Relaxed structures from a DFT study of a Si dangling bond (backed by two O and one Si) near the interface of SiO2 on Si(001) (model 2)

They can include metastable forms and reference structures, such as a clean host or a free molecule. Learned potentials proposed many of the starting structures, and made any amorphous part.

A reaction's end (H8O84Si167), relaxed in HSE06:
259
Lattice="12.1738 0 0 0 12.1738 0 0.0833 -0.0539 29.9199" pbc="T T T"
H 12.101 8.159 0.073
Si 9.05 6.94 0.237
Si 7.026 10.747 0.558
Si 4.105 5.254 0.689
O 7.841 7.932 0.684
Si 0.933 0.402 0.837
O 8.589 5.578 0.971
Si 10.048 3.008 1.112
O 3.892 6.803 1.088
Si 11.147 7.746 1.115
H 3.526 1.228 1.181
Si 0.009 4.095 1.239
O 2.046 11.427 1.172
Si 4.913 1.757 1.258
Si 10.911 11.636 1.284
O 2.988 9.1 1.908
Si 7.312 8.844 1.959
Si 6.153 0.049 2.235
Si 1.129 2.335 2.306
Si 8.733 4.588 2.264
Si 4.74 3.762 2.389
Si 3.545 7.654 2.435
Si 9.922 1.147 2.499
Si 12.046 6.064 2.484
Si 10.993 9.648 2.486
Si 2.515 10.562 2.474
Si 5.59 8.006 3.526
Si 6.737 4.27 3.557
Si 9.03 9.187 3.634
Si 4.357 11.494 3.629
Si 7.933 0.659 3.653
Si 2.955 3.004 3.687
Si 1.794 6.675 3.713
Si 10.273 5.456 3.843
Si 0.637 10.218 3.842
Si 11.649 1.812 3.885
Si 6.132 6.128 4.908
Si 3.679 1.164 4.98
Si 7.309 2.475 5.004
Si 4.941 9.716 5.032
Si 8.494 10.992 5.029
Si 2.391 4.837 5.056
Si 9.637 7.351 5.056
Si 0.049 12.105 5.135
Si 10.975 3.652 5.17
Si 1.223 8.426 5.178
Si 4.292 5.478 6.31
Si 1.896 0.562 6.418
Si 5.486 1.828 6.355
Si 9.114 3.032 6.432
Si 7.857 6.704 6.413
Si 11.501 7.886 6.438
Si 3.105 9.092 6.409
Si 6.707 10.361 6.414
Si 10.338 11.537 6.408
Si 0.62 4.27 6.492
Si 6.097 0.013 7.741
Si 4.884 3.659 7.716
Si 3.682 7.269 7.746
Si 9.742 1.191 7.762
Si 1.254 2.397 7.769
Si 8.504 4.872 7.765
Si 12.144 6.089 7.819
Si 7.281 8.531 7.772
Si 10.94 9.727 7.782
Si 2.485 10.919 7.773
Si 7.924 0.584 9.108
Si 11.588 1.776 9.112
Si 3.071 3.037 9.111
Si 6.691 4.248 9.121
Si 1.835 6.714 9.117
Si 5.466 7.916 9.13
Si 9.111 9.119 9.123
Si 0.624 10.332 9.11
Si 4.293 11.572 9.117
Si 10.321 5.461 9.152
Si 2.445 4.873 10.448
Si 3.671 1.204 10.485
Si 7.292 2.389 10.458
Si 10.948 3.597 10.453
Si 6.105 6.098 10.467
Si 9.73 7.316 10.485
Si 1.228 8.534 10.499
Si 4.872 9.757 10.482
Si 8.53 10.947 10.483
Si 12.199 12.133 10.501
Si 9.123 2.958 11.799
Si 0.603 4.249 11.773
Si 4.28 5.48 11.8
Si 7.914 6.729 11.843
Si 11.548 7.939 11.844
Si 6.697 10.37 11.828
Si 1.862 0.567 11.861
Si 5.489 1.791 11.856
Si 3.047 9.187 11.853
Si 10.368 11.503 11.858
Si 1.25 2.442 13.122
Si 8.506 4.82 13.075
Si 12.125 6.067 13.111
Si 3.697 7.334 13.117
Si 9.717 1.135 13.194
Si 4.909 3.658 13.158
Si 7.355 8.604 13.199
Si 6.035 12.126 13.249
Si 10.986 9.724 13.309
Si 2.433 10.946 13.33
Si 1.81 6.736 14.345
Si 11.601 1.795 14.433
Si 10.276 5.42 14.445
Si 3.084 3.039 14.473
Si 6.749 4.26 14.508
Si 5.523 7.962 14.486
Si 7.877 0.515 14.574
Si 9.137 9.168 14.68
Si 0.606 10.352 14.747
Si 4.266 11.5 14.73
Si 2.547 4.984 15.66
Si 7.403 2.433 15.83
Si 10.975 3.596 15.763
Si 6.365 6.205 15.779
Si 9.408 7.114 15.836
Si 3.662 1.286 15.933
Si 1.173 8.346 15.93
Si 12.156 0.15 15.999
Si 4.861 9.568 16.089
Si 8.49 10.986 16.13
O 7.876 6.655 16.398
Si 0.615 4.493 16.924
Si 4.234 6.038 16.982
Si 11.501 7.297 17.078
Si 10.106 0.269 17.222
Si 5.56 1.982 17.165
Si 9.35 2.595 17.164
Si 1.794 0.936 17.325
Si 3.213 8.216 17.255
Si 6.748 9.967 17.51
O 12.119 5.862 17.559
O 5.318 3.34 18.023
O 5.988 0.845 18.231
H 2.163 11.989 18.223
Si 1.473 3.03 18.495
O 11.375 8.124 18.462
O 9.118 3.359 18.622
Si 4.288 4.415 18.653
O 2.986 8.497 18.862
O 2.909 3.631 18.998
Si 6.01 11.608 19.002
O 9.909 10.154 19.162
O 8.876 7.813 19.31
Si 7.337 8.401 19.29
Si 10.486 11.648 19.382
O 6.276 7.174 19.508
Si 10.267 8.629 19.495
O 4.53 11.357 19.618
O 0.512 2.972 19.797
O 12.052 11.683 19.842
O 4.921 4.951 20.038
Si 8.908 3.208 20.224
O 7.052 11.71 20.241
O 7.899 1.983 20.502
Si 2.932 8.304 20.47
H 7.226 9.259 20.482
O 9.637 0.066 20.628
Si 5.398 6.374 20.628
O 2.319 0.008 20.785
O 10.33 2.889 20.911
O 1.44 7.882 20.924
O 10.973 8.611 20.935
Si 8.115 0.467 21.009
O 8.255 4.493 20.969
O 4.063 7.241 20.957
Si 3.643 11.253 20.959
Si 11.907 2.764 21.185
O 3.227 9.716 21.178
Si 0.744 12.101 21.157
O 0.176 1.317 21.741
Si 12.196 7.886 21.704
O 11.719 6.353 21.817
O 6.315 5.986 21.915
H 5.968 9.266 22.144
O 4.524 11.7 22.227
O 0.106 3.838 22.314
Si 7.344 4.78 22.292
O 0.625 10.987 22.291
H 7.936 0.332 22.456
O 6.587 3.411 22.739
H 5.894 8.786 22.706
Si 12.001 5.274 22.969
O 0.107 8.629 23.149
O 8.246 5.211 23.573
Si 12.216 10.198 23.553
O 4.981 1.552 23.736
O 1.141 5.77 23.742
Si 4.599 -0.009 23.765
O 10.706 10.729 23.808
O 10.803 5.299 24.034
Si 6.109 2.638 24.08
O 3.154 11.908 24.441
Si 9.41 4.791 24.624
O 5.713 11.373 24.611
O 7.326 1.867 24.834
O 9.541 3.181 24.756
O 8.202 10.629 24.8
O 0.975 10.474 24.852
O 3.226 5.232 25.042
O 5.604 6.353 24.982
O 6.328 8.868 25.027
Si 9.721 11.092 25.037
O 5.46 3.739 25.055
O 9.652 0.536 25.221
Si 1.642 5.404 25.216
Si 6.722 10.391 25.376
Si 8.827 1.913 25.451
Si 4.736 5.091 25.504
Si 2.38 10.97 25.495
O 0.972 3.981 25.647
Si 6.029 7.585 25.936
O 3.3 9.706 25.907
O 9.167 5.467 26.079
O 1.262 6.624 26.213
O 10.304 10.193 26.243
O 2.903 2.443 26.571
Si 1.375 2.908 26.797
O 7.344 7.223 26.795
O 0.441 1.562 26.856
O 2.121 11.752 26.88
O 8.764 2.205 27.035
O 4.819 7.887 26.959
O 6.653 10.571 27.001
O 4.741 5.135 27.119
H 3.616 2.622 27.188
Si 8.263 6.002 27.308
Si 3.71 8.992 27.309
O 12.001 8.503 27.514
Si 1.072 7.432 27.604
Si 11.117 9.877 27.59
Si 0.892 0.227 27.69
O 7.303 4.78 27.789
O 2.4 8.3 27.949
O 11.997 11.207 27.876
O 5.409 2.901 28.109
O 1.165 3.689 28.178
Si 5.764 4.488 28.168
O 5.457 0.283 28.311
O 4.412 10.036 28.34
Si 5.815 10.866 28.383
O 9.289 0.155 28.534
Si 8.862 1.714 28.554
O 9.141 6.561 28.553
O 0.901 6.276 28.744
O 9.996 9.79 28.779
Si 5.841 1.662 29.071
O 1.273 0.724 29.186
O 7.436 1.794 29.301
Si 1.299 4.794 29.323
O 9.842 2.656 29.425
O 5.473 5.116 29.617
Si 9.391 11.092 29.61
O 2.859 4.748 29.804

A reaction's end (H8O84Si167), relaxed in HSE06:
259
Lattice="12.1738 0 0 0 12.1738 0 0.0833 -0.0539 29.9199" pbc="T T T"
H 12.098 8.16 0.071
Si 9.046 6.941 0.231
Si 7.028 10.744 0.555
Si 4.106 5.252 0.685
O 7.835 7.923 0.691
Si 0.932 0.404 0.838
O 8.596 5.569 0.955
Si 10.051 3.006 1.111
O 3.891 6.8 1.088
Si 11.144 7.746 1.111
H 3.525 1.226 1.171
Si 4.913 1.754 1.247
Si 0.011 4.096 1.238
O 2.044 11.427 1.171
Si 10.911 11.637 1.285
O 2.987 9.099 1.906
Si 7.31 8.842 1.961
Si 6.153 0.048 2.23
Si 1.129 2.336 2.307
Si 8.733 4.588 2.257
Si 4.741 3.758 2.383
Si 3.544 7.653 2.434
Si 9.922 1.146 2.5
Si 12.045 6.066 2.482
Si 10.991 9.647 2.485
Si 2.514 10.561 2.473
Si 5.588 8.006 3.527
Si 6.737 4.27 3.552
Si 9.029 9.187 3.635
Si 4.357 11.494 3.627
Si 7.931 0.659 3.651
Si 2.956 3.004 3.685
Si 1.792 6.675 3.713
Si 10.271 5.457 3.84
Si 0.635 10.217 3.841
Si 11.648 1.813 3.886
Si 6.13 6.126 4.906
Si 3.679 1.163 4.979
Si 7.308 2.475 5.002
Si 4.94 9.716 5.032
Si 8.492 10.992 5.029
Si 2.39 4.836 5.055
Si 9.636 7.35 5.056
Si 0.048 12.104 5.135
Si 10.973 3.653 5.169
Si 1.222 8.426 5.178
Si 4.29 5.477 6.311
Si 1.896 0.561 6.419
Si 5.486 1.828 6.355
Si 9.112 3.031 6.432
Si 7.855 6.702 6.412
Si 11.5 7.885 6.438
Si 3.103 9.092 6.41
Si 6.706 10.36 6.414
Si 10.337 11.537 6.409
Si 0.619 4.269 6.491
Si 6.096 0.012 7.742
Si 4.883 3.658 7.717
Si 3.681 7.268 7.746
Si 9.741 1.19 7.763
Si 1.253 2.396 7.77
Si 8.502 4.871 7.767
Si 12.143 6.087 7.82
Si 7.279 8.529 7.772
Si 10.939 9.726 7.783
Si 2.483 10.919 7.775
Si 7.923 0.582 9.109
Si 11.588 1.775 9.114
Si 3.07 3.036 9.113
Si 6.689 4.247 9.123
Si 1.834 6.713 9.119
Si 5.465 7.914 9.131
Si 9.109 9.117 9.124
Si 0.623 10.33 9.112
Si 4.293 11.57 9.118
Si 10.32 5.458 9.153
Si 2.444 4.872 10.45
Si 3.67 1.202 10.487
Si 7.291 2.386 10.459
Si 10.947 3.595 10.456
Si 6.102 6.097 10.47
Si 9.728 7.314 10.486
Si 1.228 8.534 10.501
Si 4.871 9.755 10.484
Si 8.529 10.944 10.485
Si 12.197 12.131 10.504
Si 9.121 2.955 11.802
Si 0.603 4.248 11.776
Si 4.276 5.481 11.806
Si 7.912 6.728 11.844
Si 11.547 7.937 11.845
Si 6.697 10.368 11.831
Si 1.861 0.563 11.865
Si 5.488 1.788 11.858
Si 3.046 9.186 11.857
Si 10.367 11.5 11.861
Si 1.25 2.439 13.123
Si 8.504 4.818 13.075
Si 12.125 6.067 13.115
Si 3.692 7.335 13.126
Si 9.713 1.131 13.197
Si 4.908 3.655 13.16
Si 7.353 8.601 13.204
Si 10.984 9.721 13.312
Si 2.433 10.943 13.337
Si 6.035 12.123 13.253
Si 11.601 1.79 14.431
Si 10.274 5.418 14.444
Si 1.804 6.738 14.357
Si 3.084 3.036 14.476
Si 6.747 4.26 14.509
Si 5.521 7.96 14.492
Si 7.875 0.511 14.582
Si 9.136 9.166 14.685
Si 4.268 11.497 14.736
Si 0.604 10.345 14.753
Si 2.548 4.981 15.661
Si 7.402 2.434 15.832
Si 10.973 3.592 15.757
Si 6.362 6.201 15.785
Si 9.404 7.108 15.838
Si 3.665 1.284 15.938
Si 12.155 0.146 15.997
Si 1.162 8.343 15.952
Si 4.862 9.565 16.099
Si 8.49 10.981 16.141
O 7.874 6.651 16.402
Si 0.615 4.481 16.917
Si 4.231 6.033 16.989
Si 11.486 7.281 17.096
Si 10.107 0.273 17.223
Si 5.563 1.986 17.173
Si 9.352 2.596 17.164
Si 1.794 0.924 17.324
Si 3.214 8.213 17.265
Si 6.746 9.963 17.527
O 12.118 5.846 17.556
O 5.321 3.341 18.036
O 6.003 0.849 18.236
H 2.164 11.976 18.221
Si 1.467 3.015 18.487
O 11.331 8.062 18.501
O 9.127 3.358 18.624
Si 4.279 4.408 18.661
O 3.001 8.494 18.874
O 2.903 3.615 18.993
Si 6.019 11.613 19.006
O 9.946 10.163 19.142
Si 7.285 8.405 19.339
O 8.838 7.867 19.413
Si 10.505 11.659 19.382
O 6.267 7.133 19.491
Si 10.257 8.642 19.529
O 4.538 11.373 19.625
O 0.501 2.961 19.785
O 12.07 11.705 19.845
O 4.886 4.942 20.059
Si 8.913 3.204 20.226
O 7.07 11.703 20.237
O 7.908 1.977 20.501
Si 2.947 8.312 20.483
H 7.059 9.23 20.545
O 9.651 0.06 20.633
Si 5.392 6.36 20.634
O 2.335 0.019 20.8
O 10.332 2.886 20.92
O 1.454 7.892 20.937
Si 8.128 0.462 21.011
O 8.259 4.489 20.968
O 4.084 7.26 20.982
O 10.993 8.653 20.955
Si 3.658 11.262 20.968
Si 11.912 2.769 21.183
O 3.243 9.725 21.187
Si 0.758 12.115 21.166
Si 12.21 7.906 21.715
O 0.191 1.33 21.754
O 11.718 6.377 21.818
O 6.319 5.98 21.915
O 4.545 11.697 22.236
O 0.116 3.859 22.293
Si 7.348 4.775 22.291
O 0.632 10.996 22.294
H 7.946 0.328 22.457
O 6.587 3.407 22.732
H 8.929 8.299 22.711
Si 12.003 5.287 22.96
H 8.259 8.159 23.003
O 0.125 8.641 23.164
O 8.244 5.198 23.577
Si 12.223 10.212 23.559
O 4.982 1.56 23.739
O 1.141 5.779 23.739
Si 4.605 -0.001 23.771
O 10.711 10.737 23.808
O 10.803 5.3 24.023
Si 6.114 2.642 24.08
O 3.156 11.918 24.441
Si 9.416 4.79 24.623
O 5.717 11.386 24.621
O 7.334 1.872 24.83
O 9.554 3.181 24.76
O 8.206 10.637 24.802
O 0.975 10.496 24.86
O 3.225 5.226 25.033
O 5.598 6.355 24.964
O 6.325 8.873 24.976
Si 9.726 11.096 25.039
O 5.468 3.744 25.055
O 9.658 0.539 25.227
Si 1.642 5.404 25.21
Si 6.725 10.388 25.366
Si 8.833 1.916 25.452
Si 4.736 5.094 25.497
Si 2.384 10.984 25.499
O 0.969 3.982 25.639
Si 6.033 7.596 25.9
O 3.301 9.716 25.904
O 9.178 5.47 26.076
O 1.266 6.622 26.212
O 10.31 10.193 26.242
O 2.902 2.45 26.568
Si 1.374 2.912 26.792
O 7.353 7.235 26.754
O 0.441 1.565 26.855
O 4.833 7.902 26.934
O 2.131 11.763 26.886
O 8.764 2.208 27.037
O 6.653 10.544 26.993
O 4.737 5.141 27.112
H 3.615 2.631 27.185
Si 8.261 6.017 27.292
Si 3.718 8.996 27.3
O 12.011 8.507 27.513
Si 1.08 7.433 27.601
Si 11.124 9.879 27.589
Si 0.895 0.233 27.692
O 7.298 4.798 27.774
O 2.414 8.295 27.941
O 12.003 11.21 27.874
O 5.417 2.905 28.101
O 1.16 3.696 28.172
Si 5.763 4.495 28.159
O 5.48 0.282 28.296
O 4.415 10.037 28.338
Si 5.822 10.86 28.376
O 9.287 0.154 28.532
O 9.129 6.579 28.544
Si 8.865 1.715 28.554
O 0.907 6.281 28.744
O 10.002 9.791 28.777
Si 5.847 1.663 29.061
O 1.271 0.73 29.189
O 7.44 1.802 29.303
Si 1.3 4.796 29.321
O 9.85 2.652 29.425
O 5.472 5.117 29.611
Si 9.394 11.091 29.608
O 2.86 4.745 29.8
